Relaxed structures from a DFT study of Mo(cyclo[CCHCHCHCH])Cp adsorbed on Si-terminated Mo3Si(110)

They can include metastable forms and reference structures, such as a clean host or a free molecule. Learned potentials proposed many of the starting structures, and made any amorphous part.

A slab (C10H9Mo73Si36), relaxed in rev-vdW-DF2 with the first 48 atoms held:
128
Lattice="14.6733 0 0 -4.8911 13.8341 0 0 0 25" pbc="T T F"
Si 7.337 0 6
Si 3.261 1.153 6
Si -0.815 2.306 6
Si 9.782 3.459 6
Si 5.706 4.611 6
Si 1.63 5.764 6
Si -2.446 6.917 6
Si 8.152 8.07 6
Si 4.076 9.223 6
Si 0 10.376 6
Si -4.076 11.528 6
Si 6.522 12.681 6
Mo 0.815 0.288 6.865
Mo 9.782 0.865 6.865
Mo 7.337 2.594 6.865
Mo 1.63 3.17 6.865
Mo -0.815 4.9 6.865
Mo 8.152 5.476 6.865
Mo 5.706 7.205 6.865
Mo 0 7.782 6.865
Mo -2.446 9.511 6.865
Mo 6.521 10.087 6.865
Mo 4.076 11.817 6.865
Mo -1.63 12.393 6.865
Mo 5.299 0.576 7.729
Mo 12.635 0.576 7.729
Mo 4.484 2.882 7.729
Mo 11.82 2.882 7.729
Mo 3.668 5.188 7.729
Mo 11.005 5.188 7.729
Mo 2.853 7.493 7.729
Mo 10.19 7.493 7.729
Mo 2.038 9.799 7.729
Mo 9.375 9.799 7.729
Mo 1.223 12.105 7.729
Mo 8.559 12.105 7.729
Mo 8.152 0.288 8.594
Mo 2.446 0.865 8.594
Mo 0 2.594 8.594
Mo 8.967 3.17 8.594
Mo 6.522 4.9 8.594
Mo 0.815 5.476 8.594
Mo -1.63 7.205 8.594
Mo 7.337 7.782 8.594
Mo 4.891 9.511 8.594
Mo -0.815 10.087 8.594
Mo -3.261 11.817 8.594
Mo 5.706 12.393 8.594
Si 0.003 0.002 9.443
Si 10.588 1.16 9.421
Si 6.539 2.305 9.437
Si 2.429 3.449 9.436
Si -1.617 4.616 9.432
Si 8.95 5.762 9.434
Si 4.907 6.925 9.44
Si 0.808 8.07 9.441
Si -3.247 9.229 9.431
Si 7.316 10.372 9.441
Si -0.816 12.681 9.437
Si 3.273 11.524 9.456
Mo 4.173 1.471 10.307
Mo 12.943 1.992 10.314
Mo 10.697 3.788 10.319
Mo 4.796 4.282 10.314
Mo 2.538 6.076 10.299
Mo 11.314 6.602 10.314
Mo 9.059 8.396 10.321
Mo 3.175 8.931 10.336
Mo 0.906 10.702 10.292
Mo 9.689 11.202 10.315
Mo 7.416 13.005 10.345
Mo 1.573 13.487 10.358
Mo 8.574 1.753 11.135
Mo 4.484 13.28 11.077
Mo 1.218 1.725 11.163
Mo 0.402 4.033 11.16
Mo 7.739 4.044 11.16
Mo -0.413 6.335 11.157
Mo 6.924 6.34 11.161
Mo -1.228 8.645 11.155
Mo 6.124 8.656 11.158
Mo -2.036 10.95 11.156
Mo 5.306 10.963 11.181
Mo -2.854 13.257 11.158
Mo 1.546 8.323 12.048
Mo 11.315 1.43 12.103
Mo 5.776 2.032 12.099
Mo 3.183 3.716 12.1
Mo 12.303 4.356 12.107
Mo 9.711 6.038 12.105
Mo 4.135 6.636 12.081
Mo 10.676 8.962 12.107
Mo 8.098 10.634 12.108
Mo -0.087 12.929 12.086
Mo 9.039 13.568 12.091
Mo 2.634 11.291 12.235
Si 3.345 1.172 12.68
Si 13.768 2.273 12.691
Si 9.852 3.513 12.683
Si 5.624 4.576 12.688
Si 1.711 5.79 12.676
Si 12.151 6.891 12.687
Si 8.227 8.099 12.695
Si 0.118 10.408 12.662
Si 10.525 11.502 12.685
Si 6.585 12.69 12.749
Si 7.294 0.025 12.758
Si 4.067 9.132 12.765
Mo 4.39 12.914 13.93
C 3.513 11.031 14.403
C 4.285 9.763 14.655
H 11.156 1.469 14.759
H 5.374 9.806 14.782
H 8.482 1.861 14.902
C 2.257 10.809 15.023
H 1.457 11.546 15.076
C 10.42 0.764 15.152
C 9.016 0.98 15.252
C 3.456 8.929 15.507
C 2.228 9.534 15.669
C 5.834 13.337 15.764
H 3.741 7.944 15.876
H 6.826 12.904 15.861
C 3.562 13.697 15.945
H 1.368 9.111 16.188
H 2.512 13.569 16.192
C 4.623 12.797 16.267
H 4.519 11.853 16.795

A slab (C10H9Mo73Si36), relaxed in rev-vdW-DF2 with the first 48 atoms held:
128
Lattice="14.6733 0 0 -4.8911 13.8341 0 0 0 25" pbc="T T F"
Si 7.337 0 6
Si 3.261 1.153 6
Si -0.815 2.306 6
Si 9.782 3.459 6
Si 5.706 4.611 6
Si 1.63 5.764 6
Si -2.446 6.917 6
Si 8.152 8.07 6
Si 4.076 9.223 6
Si 0 10.376 6
Si -4.076 11.528 6
Si 6.522 12.681 6
Mo 0.815 0.288 6.865
Mo 9.782 0.865 6.865
Mo 7.337 2.594 6.865
Mo 1.63 3.17 6.865
Mo -0.815 4.9 6.865
Mo 8.152 5.476 6.865
Mo 5.706 7.205 6.865
Mo 0 7.782 6.865
Mo -2.446 9.511 6.865
Mo 6.521 10.087 6.865
Mo 4.076 11.817 6.865
Mo -1.63 12.393 6.865
Mo 5.299 0.576 7.729
Mo 12.635 0.576 7.729
Mo 4.484 2.882 7.729
Mo 11.82 2.882 7.729
Mo 3.668 5.188 7.729
Mo 11.005 5.188 7.729
Mo 2.853 7.493 7.729
Mo 10.19 7.493 7.729
Mo 2.038 9.799 7.729
Mo 9.375 9.799 7.729
Mo 1.223 12.105 7.729
Mo 8.559 12.105 7.729
Mo 8.152 0.288 8.594
Mo 2.446 0.865 8.594
Mo 0 2.594 8.594
Mo 8.967 3.17 8.594
Mo 6.522 4.9 8.594
Mo 0.815 5.476 8.594
Mo -1.63 7.205 8.594
Mo 7.337 7.782 8.594
Mo 4.891 9.511 8.594
Mo -0.815 10.087 8.594
Mo -3.261 11.817 8.594
Mo 5.706 12.393 8.594
Si 10.588 1.153 9.435
Si 6.535 2.313 9.43
Si 2.427 3.458 9.44
Si -1.607 4.61 9.438
Si 8.952 5.766 9.44
Si 4.908 6.923 9.442
Si 0.805 8.064 9.435
Si -3.242 9.231 9.441
Si 7.328 10.374 9.438
Si 3.275 11.526 9.431
Si -0.818 12.678 9.417
Si -4.881 13.832 9.43
Mo 4.18 1.478 10.319
Mo 12.968 1.972 10.339
Mo 10.694 3.778 10.305
Mo 4.794 4.287 10.321
Mo 2.54 6.081 10.322
Mo 11.32 6.593 10.313
Mo 9.051 8.417 10.317
Mo 3.17 8.898 10.322
Mo 0.917 10.696 10.322
Mo 7.405 12.979 10.316
Mo 1.532 13.511 10.319
Mo 9.69 11.214 10.353
Mo 1.235 1.722 11.145
Mo -1.985 10.948 11.137
Mo -2.809 13.264 11.132
Mo 4.451 13.265 11.123
Mo 8.541 1.744 11.16
Mo 0.402 4.015 11.193
Mo 7.74 4.046 11.158
Mo -0.399 6.329 11.163
Mo 6.926 6.347 11.162
Mo -1.201 8.635 11.159
Mo 6.127 8.661 11.179
Mo 5.294 10.954 11.173
Mo 11.287 1.404 12.116
Mo 5.777 2.045 12.113
Mo 3.188 3.715 12.116
Mo 12.307 4.348 12.084
Mo 9.723 6.036 12.109
Mo 4.152 6.653 12.111
Mo 1.56 8.325 12.114
Mo 10.693 8.972 12.08
Mo 2.527 11.269 12.11
Mo -0.062 12.941 12.112
Mo 9.065 13.54 12.124
Mo 8.052 10.642 12.181
Si 3.338 1.173 12.688
Si 9.856 3.496 12.682
Si 5.628 4.585 12.69
Si 1.715 5.788 12.694
Si 12.156 6.888 12.682
Si 8.248 8.094 12.693
Si 3.998 9.191 12.693
Si 0.097 10.398 12.695
Si -3.971 11.505 12.696
Si 6.464 12.757 12.694
Si 2.371 13.811 12.69
Si 13.766 2.233 12.784
C 8.989 12.378 14.199
Mo 12.679 0.433 14.286
H 7.205 11.031 14.554
C 8.296 11.148 14.568
C 10.373 12.135 14.677
H -3.577 12.948 14.775
H 9.948 1.547 15.146
C 9.135 10.355 15.41
C 10.381 10.944 15.49
C 10.901 1.24 15.568
H 12.095 3.138 15.582
C 12.026 2.08 15.82
H 8.835 9.419 15.878
H -3.415 10.545 15.999
H 5.673 12.895 16.017
C 6.333 13.758 16.038
C 13.039 1.291 16.448
C 7.651 13.8 16.581
H 14.023 1.641 16.753
H 8.195 12.953 16.994

A slab (C10H9Mo73Si36), relaxed in rev-vdW-DF2 with the first 48 atoms held:
128
Lattice="14.6733 0 0 -4.8911 13.8341 0 0 0 25" pbc="T T F"
Si 7.337 0 6
Si 3.261 1.153 6
Si -0.815 2.306 6
Si 9.782 3.459 6
Si 5.706 4.611 6
Si 1.63 5.764 6
Si -2.446 6.917 6
Si 8.152 8.07 6
Si 4.076 9.223 6
Si 0 10.376 6
Si -4.076 11.528 6
Si 6.522 12.681 6
Mo 0.815 0.288 6.865
Mo 9.782 0.865 6.865
Mo 7.337 2.594 6.865
Mo 1.63 3.17 6.865
Mo -0.815 4.9 6.865
Mo 8.152 5.476 6.865
Mo 5.706 7.205 6.865
Mo 0 7.782 6.865
Mo -2.446 9.511 6.865
Mo 6.521 10.087 6.865
Mo 4.076 11.817 6.865
Mo -1.63 12.393 6.865
Mo 5.299 0.576 7.729
Mo 12.635 0.576 7.729
Mo 4.484 2.882 7.729
Mo 11.82 2.882 7.729
Mo 3.668 5.188 7.729
Mo 11.005 5.188 7.729
Mo 2.853 7.493 7.729
Mo 10.19 7.493 7.729
Mo 2.038 9.799 7.729
Mo 9.375 9.799 7.729
Mo 1.223 12.105 7.729
Mo 8.559 12.105 7.729
Mo 8.152 0.288 8.594
Mo 2.446 0.865 8.594
Mo 0 2.594 8.594
Mo 8.967 3.17 8.594
Mo 6.522 4.9 8.594
Mo 0.815 5.476 8.594
Mo -1.63 7.205 8.594
Mo 7.337 7.782 8.594
Mo 4.891 9.511 8.594
Mo -0.815 10.087 8.594
Mo -3.261 11.817 8.594
Mo 5.706 12.393 8.594
Si 0.003 0.005 9.416
Si 10.592 1.153 9.436
Si 6.542 2.312 9.434
Si 2.425 3.456 9.445
Si -1.604 4.612 9.44
Si 8.954 5.757 9.434
Si 4.901 6.918 9.433
Si 0.796 8.065 9.44
Si -3.24 9.231 9.445
Si 7.324 10.369 9.427
Si 3.276 11.532 9.442
Si -0.816 12.67 9.426
Mo 4.184 1.482 10.314
Mo 12.966 1.969 10.348
Mo 10.702 3.775 10.302
Mo 4.793 4.289 10.321
Mo 2.537 6.085 10.323
Mo 11.32 6.599 10.313
Mo 9.07 8.388 10.312
Mo 3.16 8.9 10.319
Mo 0.907 10.698 10.326
Mo 9.706 11.219 10.325
Mo 7.402 12.996 10.317
Mo 1.541 13.514 10.324
Mo 1.222 1.729 11.148
Mo 6.098 8.637 11.15
Mo -2.807 13.274 11.114
Mo 8.569 1.732 11.165
Mo 0.4 4.028 11.195
Mo 7.744 4.037 11.155
Mo -0.407 6.342 11.166
Mo 6.922 6.338 11.157
Mo -1.225 8.65 11.171
Mo -2.028 10.964 11.183
Mo 5.287 10.951 11.175
Mo 4.489 13.255 11.164
Mo 8.023 10.583 11.996
Mo 11.323 1.368 12.146
Mo 5.782 2.045 12.109
Mo 3.189 3.72 12.113
Mo 12.308 4.357 12.09
Mo 9.716 6.04 12.099
Mo 4.149 6.651 12.113
Mo 1.554 8.333 12.118
Mo 10.648 8.991 12.126
Mo 2.522 11.27 12.114
Mo -0.066 12.948 12.114
Mo 9.119 13.576 12.081
Si 3.343 1.181 12.678
Si 9.862 3.514 12.651
Si 5.631 4.582 12.69
Si 1.712 5.796 12.695
Si 12.142 6.906 12.688
Si 8.222 8.092 12.684
Si 3.988 9.187 12.69
Si 0.089 10.405 12.698
Si 10.537 11.552 12.723
Si 6.64 12.695 12.744
Si 2.374 13.812 12.694
Si 13.741 2.241 12.793
C 9.726 12.87 14.139
Mo 12.81 0.359 14.448
H 10.021 1.679 14.52
H 1.284 0.79 14.574
H 8.437 11.156 14.856
C -4.24 13.83 14.967
C 9.043 12.025 15.118
C 10.834 1.351 15.163
H 12.112 3.18 15.405
H 5.34 13.068 15.615
C 11.911 2.145 15.668
C 10.927 0.055 15.765
C -4.237 13.368 16.322
C 9.619 12.256 16.408
C 12.631 1.357 16.614
C 12.02 0.084 16.682
H 1.189 0.01 17.143
H 13.511 1.675 17.166
H 9.396 11.681 17.306
H 7.447 13.092 17.307

A slab (C10H9Mo73Si36), relaxed in rev-vdW-DF2 with the first 48 atoms held:
128
Lattice="14.6733 0 0 -4.8911 13.8341 0 0 0 25" pbc="T T F"
Si 7.337 0 6
Si 3.261 1.153 6
Si -0.815 2.306 6
Si 9.782 3.459 6
Si 5.706 4.611 6
Si 1.63 5.764 6
Si -2.446 6.917 6
Si 8.152 8.07 6
Si 4.076 9.223 6
Si 0 10.376 6
Si -4.076 11.528 6
Si 6.522 12.681 6
Mo 0.815 0.288 6.865
Mo 9.782 0.865 6.865
Mo 7.337 2.594 6.865
Mo 1.63 3.17 6.865
Mo -0.815 4.9 6.865
Mo 8.152 5.476 6.865
Mo 5.706 7.205 6.865
Mo 0 7.782 6.865
Mo -2.446 9.511 6.865
Mo 6.521 10.087 6.865
Mo 4.076 11.817 6.865
Mo -1.63 12.393 6.865
Mo 5.299 0.576 7.729
Mo 12.635 0.576 7.729
Mo 4.484 2.882 7.729
Mo 11.82 2.882 7.729
Mo 3.668 5.188 7.729
Mo 11.005 5.188 7.729
Mo 2.853 7.493 7.729
Mo 10.19 7.493 7.729
Mo 2.038 9.799 7.729
Mo 9.375 9.799 7.729
Mo 1.223 12.105 7.729
Mo 8.559 12.105 7.729
Mo 8.152 0.288 8.594
Mo 2.446 0.865 8.594
Mo 0 2.594 8.594
Mo 8.967 3.17 8.594
Mo 6.522 4.9 8.594
Mo 0.815 5.476 8.594
Mo -1.63 7.205 8.594
Mo 7.337 7.782 8.594
Mo 4.891 9.511 8.594
Mo -0.815 10.087 8.594
Mo -3.261 11.817 8.594
Mo 5.706 12.393 8.594
Si 0.015 0.011 9.44
Si 10.592 1.143 9.435
Si 6.529 2.311 9.434
Si 2.429 3.443 9.438
Si -1.615 4.614 9.431
Si 8.951 5.761 9.431
Si 4.902 6.927 9.439
Si 0.795 8.065 9.441
Si -3.26 9.221 9.42
Si 7.315 10.371 9.438
Si 3.268 11.532 9.439
Si -0.823 12.674 9.43
Mo 4.163 1.454 10.338
Mo 12.955 1.98 10.325
Mo 10.701 3.783 10.317
Mo 4.796 4.285 10.305
Mo 2.54 6.085 10.313
Mo 11.311 6.59 10.319
Mo 9.058 8.391 10.321
Mo 3.158 8.925 10.318
Mo 9.677 11.201 10.319
Mo 7.431 13.001 10.323
Mo 1.572 13.51 10.316
Mo 0.903 10.701 10.354
Mo 8.582 1.756 11.125
Mo -1.264 8.61 11.139
Mo -2.076 10.929 11.132
Mo -2.859 13.245 11.146
Mo 1.238 1.717 11.192
Mo 0.412 4.021 11.164
Mo 7.751 4.056 11.158
Mo -0.415 6.319 11.157
Mo 6.925 6.351 11.159
Mo 6.108 8.652 11.161
Mo 5.278 10.955 11.179
Mo 4.488 13.264 11.174
Mo 11.339 1.413 12.109
Mo 5.827 2.067 12.116
Mo 3.184 3.714 12.084
Mo 12.302 4.34 12.113
Mo 9.703 6.028 12.114
Mo 4.132 6.654 12.11
Mo 1.532 8.328 12.081
Mo 10.663 8.952 12.111
Mo 8.076 10.636 12.109
Mo -0.073 12.904 12.123
Mo 9.046 13.567 12.116
Mo 2.537 11.287 12.181
Si 7.334 0.094 12.694
Si 13.78 2.273 12.696
Si 9.859 3.489 12.687
Si 5.626 4.593 12.682
Si 1.705 5.787 12.682
Si 12.138 6.871 12.693
Si 8.222 8.098 12.693
Si 3.985 9.181 12.694
Si -0.067 10.293 12.698
Si 10.524 11.495 12.688
Si 6.605 12.707 12.693
Si 3.375 1.154 12.782
C 0.709 12.049 14.198
Mo 5.352 0.443 14.283
C 2.021 11.531 14.573
H 2.943 12.127 14.553
C -0.213 10.991 14.679
H -1.288 11.166 14.773
H 6.867 2.969 15.153
C 1.867 10.393 15.421
H 4.187 2.981 15.533
C 0.527 10.066 15.499
C 6.273 2.161 15.572
C 4.864 2.172 15.795
H 2.689 9.857 15.894
H 0.096 9.207 16.012
H 7.826 0.609 16.067
C 6.782 0.913 16.062
C 4.502 0.942 16.424
C 5.684 0.169 16.587
H 3.495 0.645 16.709
H 0.847 13.001 17.008
